Relaxed structures from a DFT study of these cases:
- the Mg-F pair (Mg on Cu's site and F on Cu's site) in Cu (Fm-3m); 108-site supercell
- Mg on Cu's site in Cu (Fm-3m); 108-site supercell
- F on Cu's site in Cu (Fm-3m); 108-site supercell

They can include metastable forms, forms that only their symmetry keeps from distorting, and reference structures, such as a clean host or a free molecule. Many lattices were held, and may come from another functional. Learned potentials proposed many of the starting structures, and made any amorphous part.

A supercell with Mg in place of Cu and F in place of Cu (106 Cu, 1 F and 1 Mg atoms), relaxed in r2SCAN:
108
Lattice="0 0 10.7158 10.7158 0 0 0 10.7158 0" pbc="T T T"
Cu 0.021 0.022 0
Cu 3.581 0.002 0
Cu 1.8 1.799 0
Cu 5.334 1.812 0
Cu 8.977 1.843 0
Cu 0.023 3.594 0
Cu 3.562 3.581 0
Cu 7.142 3.565 0
Cu 5.341 5.342 0
Cu 1.788 5.356 0
Cu 8.931 5.366 0
Cu 3.548 7.122 0
Cu 7.119 7.111 0
Cu 10.704 7.156 0
Cu 1.774 8.932 0
Cu 5.3 8.882 0
F 8.493 9.306 0
Mg 7.181 10.685 0
Cu 1.786 0 1.788
Cu 0.021 1.803 1.791
Cu 3.568 1.79 1.79
Cu 7.153 1.815 1.816
Cu 1.79 3.579 1.79
Cu 5.352 3.577 1.792
Cu 8.94 3.585 1.797
Cu 0.004 5.364 1.782
Cu 3.562 5.355 1.79
Cu 7.143 5.355 1.791
Cu 1.777 7.143 1.781
Cu 5.341 7.123 1.791
Cu 8.933 7.121 1.806
Cu 0.016 8.93 1.802
Cu 3.558 8.921 1.795
Cu 5.331 10.704 1.814
Cu 9.003 0.056 1.901
Cu 7.093 8.857 1.901
Cu 0.034 0 3.601
Cu 3.558 0.004 3.582
Cu 7.142 0.003 3.569
Cu 1.794 1.796 3.576
Cu 5.35 1.792 3.575
Cu 8.938 1.818 3.603
Cu 0.014 3.581 3.575
Cu 3.569 3.575 3.575
Cu 7.138 3.586 3.585
Cu 8.939 5.344 3.587
Cu 1.786 5.36 3.571
Cu 5.346 5.352 3.577
Cu 0.004 7.141 3.569
Cu 3.562 7.133 3.574
Cu 7.145 7.11 3.601
Cu 1.798 8.922 3.585
Cu 5.328 8.921 3.6
Cu 8.943 8.918 3.587
Cu 1.797 0.004 5.358
Cu 5.353 0.006 5.358
Cu 8.933 0.005 5.358
Cu 0.015 1.798 5.358
Cu 3.572 1.795 5.358
Cu 7.136 1.79 5.358
Cu 1.794 3.579 5.358
Cu 5.347 3.573 5.358
Cu 8.937 3.58 5.358
Cu 7.139 5.348 5.358
Cu 0.011 5.359 5.358
Cu 3.565 5.353 5.358
Cu 1.785 7.136 5.358
Cu 5.346 7.131 5.358
Cu 8.94 7.131 5.358
Cu 0.014 8.921 5.358
Cu 3.565 8.924 5.358
Cu 7.139 8.927 5.358
Cu 0.034 0 7.115
Cu 3.558 0.004 7.133
Cu 7.142 0.003 7.147
Cu 1.794 1.796 7.14
Cu 5.35 1.792 7.141
Cu 8.938 1.818 7.113
Cu 0.014 3.581 7.141
Cu 3.569 3.575 7.141
Cu 7.138 3.586 7.131
Cu 8.939 5.344 7.129
Cu 1.786 5.36 7.145
Cu 5.346 5.352 7.139
Cu 0.004 7.141 7.147
Cu 3.562 7.133 7.142
Cu 7.145 7.11 7.115
Cu 1.798 8.922 7.131
Cu 5.328 8.921 7.116
Cu 8.943 8.918 7.129
Cu 9.003 0.056 8.815
Cu 7.093 8.857 8.815
Cu 1.786 0 8.928
Cu 0.021 1.803 8.924
Cu 3.568 1.79 8.926
Cu 7.153 1.815 8.9
Cu 1.79 3.579 8.926
Cu 5.352 3.577 8.924
Cu 8.94 3.585 8.919
Cu 0.004 5.364 8.934
Cu 3.562 5.355 8.926
Cu 7.143 5.355 8.925
Cu 1.777 7.143 8.934
Cu 5.341 7.123 8.925
Cu 8.933 7.121 8.91
Cu 0.016 8.93 8.914
Cu 3.558 8.921 8.921
Cu 5.331 10.704 8.902

A supercell with Mg in place of Cu and F in place of Cu (106 Cu, 1 F and 1 Mg atoms), relaxed in r2SCAN:
108
Lattice="0 0 10.7158 10.7158 0 0 0 10.7158 0" pbc="T T T"
Mg 7.154 0 0.001
Cu 10.679 0.001 0.002
Cu 1.763 1.831 0.005
Cu 5.33 1.824 0
Cu 8.965 1.832 0.001
Cu 0.007 3.597 0.001
Cu 3.566 3.586 0.002
Cu 7.154 3.573 0.001
Cu 1.787 5.358 0.001
Cu 5.365 5.357 0.001
Cu 8.932 5.359 0.001
Cu 0.007 7.119 0.002
Cu 3.566 7.128 0.002
Cu 7.155 7.143 0.001
Cu 1.756 8.88 0.007
Cu 5.335 8.89 0.002
Cu 8.965 8.885 0.001
Cu 1.768 0.002 1.828
Cu 5.327 0 1.822
Cu 8.964 0 1.832
Cu 0.007 1.791 1.793
Cu 3.573 1.815 1.816
Cu 7.14 1.821 1.821
Cu 1.788 3.579 1.796
Cu 5.354 3.58 1.791
Cu 8.933 3.582 1.797
Cu 0.001 5.358 1.795
Cu 3.572 5.357 1.794
Cu 7.143 5.358 1.788
Cu 1.788 7.136 1.798
Cu 5.355 7.135 1.791
Cu 8.933 7.134 1.797
Cu 0.006 8.924 1.795
Cu 3.576 8.899 1.818
Cu 7.141 8.895 1.822
Cu 0.007 0 3.597
Cu 3.566 0.001 3.585
Cu 7.154 0 3.571
Cu 1.788 1.795 3.579
Cu 5.355 1.791 3.58
Cu 8.933 1.796 3.581
Cu 3.572 3.588 3.589
Cu 7.144 3.587 3.587
Cu 10.714 3.577 3.577
Cu 1.783 5.357 3.578
Cu 5.36 5.357 3.577
Cu 8.931 5.358 3.579
Cu -0.001 7.138 3.577
Cu 3.572 7.127 3.589
Cu 7.144 7.128 3.587
Cu 1.788 8.921 3.579
Cu 5.356 8.926 3.58
Cu 8.933 8.92 3.581
Cu 1.787 0 5.358
Cu 5.365 0.001 5.356
Cu 8.933 0.001 5.357
Cu 0.001 1.794 5.356
Cu 3.572 1.794 5.357
Cu 7.144 1.788 5.357
Cu 1.783 3.578 5.357
Cu 5.361 3.577 5.358
Cu 8.931 3.579 5.358
Cu 3.572 5.358 5.36
Cu 7.147 5.358 5.357
Cu 10.712 5.358 5.358
Cu 1.783 7.137 5.357
Cu 5.361 7.139 5.358
Cu 8.931 7.137 5.357
Cu 0.001 8.922 5.356
Cu 3.573 8.923 5.357
Cu 7.144 8.929 5.357
Cu 0.006 0 7.118
Cu 3.566 0.001 7.126
Cu 7.156 0 7.141
Cu 1.788 1.798 7.135
Cu 5.356 1.79 7.134
Cu 8.932 1.797 7.133
Cu 3.571 3.589 7.128
Cu 7.144 3.587 7.128
Cu 10.714 3.577 7.139
Cu 1.783 5.358 7.139
Cu 5.361 5.358 7.14
Cu 8.931 5.358 7.137
Cu 3.572 7.129 7.129
Cu 7.144 7.128 7.128
Cu 10.714 7.138 7.138
Cu 1.788 8.919 7.135
Cu 5.357 8.926 7.133
Cu 8.932 8.92 7.133
Cu 1.747 0.003 8.872
Cu 5.338 0.001 8.887
Cu 8.966 0 8.885
Cu 0.004 1.796 8.924
Cu 3.578 1.823 8.896
Cu 7.141 1.822 8.895
Cu 1.787 3.579 8.922
Cu 5.356 3.582 8.926
Cu 8.932 3.583 8.921
Cu 0 5.358 8.923
Cu 3.573 5.358 8.924
Cu 7.143 5.358 8.929
Cu 1.787 7.137 8.921
Cu 5.357 7.135 8.927
Cu 8.931 7.133 8.92
Cu 0.003 8.921 8.922
Cu 3.58 8.894 8.895
Cu 7.142 8.894 8.894
F 3.113 10.673 10.611

A supercell with Mg in place of Cu and F in place of Cu (106 Cu, 1 F and 1 Mg atoms), relaxed in r2SCAN:
108
Lattice="0 0 10.7158 10.7158 0 0 0 10.7158 0" pbc="T T T"
Cu 1.797 1.786 0.01
Cu 5.318 1.825 0.005
Cu 0.018 3.586 -0.001
Cu 3.556 3.59 0.001
Cu 7.148 3.57 0.002
Cu 1.786 5.359 0.002
Cu 5.355 5.361 0.002
Cu 8.932 5.374 0.013
Cu 0.019 7.131 0
Cu 3.554 7.129 0.004
Cu 7.141 7.156 0.002
Cu 1.785 8.931 0.002
Cu 5.317 8.892 0.002
Cu 8.97 8.884 0.01
Cu 3.581 10.714 0.001
Mg 7.142 10.71 0.003
Cu 8.971 -0.001 1.823
Cu 0.015 1.793 1.791
Cu 3.568 1.793 1.792
Cu 7.143 1.826 1.825
Cu 1.786 3.578 1.79
Cu 5.351 3.584 1.791
Cu 8.939 3.585 1.791
Cu 0.007 5.359 1.789
Cu 3.566 5.361 1.791
Cu 7.141 5.362 1.785
Cu 1.787 7.14 1.79
Cu 5.346 7.136 1.792
Cu 8.936 7.137 1.794
Cu 0.012 8.925 1.792
Cu 3.56 8.921 1.792
Cu 7.141 8.891 1.822
Cu 1.786 10.714 1.785
Cu 5.319 10.713 1.821
Cu 0.019 0.004 3.588
Cu 1.797 1.79 3.565
Cu 5.343 1.792 3.573
Cu 8.944 1.794 3.577
Cu 0.006 3.572 3.576
Cu 3.567 3.577 3.574
Cu 7.147 3.593 3.585
Cu 1.785 5.357 3.574
Cu 5.349 5.359 3.574
Cu 8.935 5.368 3.564
Cu 0.006 7.14 3.575
Cu 3.565 7.14 3.572
Cu 7.14 7.129 3.585
Cu 1.785 8.925 3.574
Cu 5.346 8.922 3.578
Cu 8.938 8.913 3.57
Cu 3.554 10.712 3.585
Cu 7.146 10.712 3.558
Cu 7.113 1.788 5.308
Cu 8.945 3.601 5.335
Cu 8.943 10.688 5.33
Cu 1.786 -0.001 5.359
Cu 0.018 1.789 5.352
Cu 3.565 1.788 5.354
Cu 1.784 3.572 5.361
Cu 5.351 3.576 5.36
Cu 0.006 5.355 5.361
Cu 3.566 5.357 5.354
Cu 7.145 5.36 5.354
Cu 1.785 7.139 5.355
Cu 5.351 7.139 5.354
Cu 8.936 7.139 5.355
Cu 0.008 8.925 5.36
Cu 3.564 8.924 5.354
Cu 7.143 8.929 5.351
Cu 5.354 10.714 5.357
F 8.497 1.733 7.08
Cu 1.779 1.789 7.142
Cu 5.331 1.792 7.138
Cu 0.011 3.578 7.142
Cu 3.566 3.579 7.142
Cu 7.121 3.631 7.134
Cu 1.797 5.366 7.141
Cu 5.345 5.367 7.14
Cu 8.941 5.357 7.141
Cu 0.01 7.139 7.14
Cu 3.572 7.138 7.14
Cu 7.142 7.129 7.127
Cu 1.799 8.913 7.14
Cu 5.341 8.913 7.135
Cu 8.943 8.92 7.134
Cu 0.033 10.704 7.129
Cu 3.554 10.71 7.13
Cu 7.111 10.662 7.159
Cu 1.786 0.002 8.931
Cu 5.319 0.001 8.894
Cu 0.019 1.793 8.93
Cu 3.56 1.792 8.929
Cu 7.129 1.829 8.929
Cu 1.784 3.574 8.925
Cu 5.351 3.582 8.924
Cu 0.008 5.358 8.924
Cu 3.566 5.358 8.93
Cu 7.147 5.364 8.936
Cu 1.787 7.139 8.928
Cu 5.349 7.135 8.927
Cu 8.94 7.135 8.925
Cu 0.015 8.923 8.921
Cu 3.561 8.922 8.928
Cu 7.147 8.889 8.897
Cu 8.983 10.693 8.913
Cu 8.947 3.609 8.95
Cu 10.709 0.004 10.714
Cu 8.973 1.824 10.713
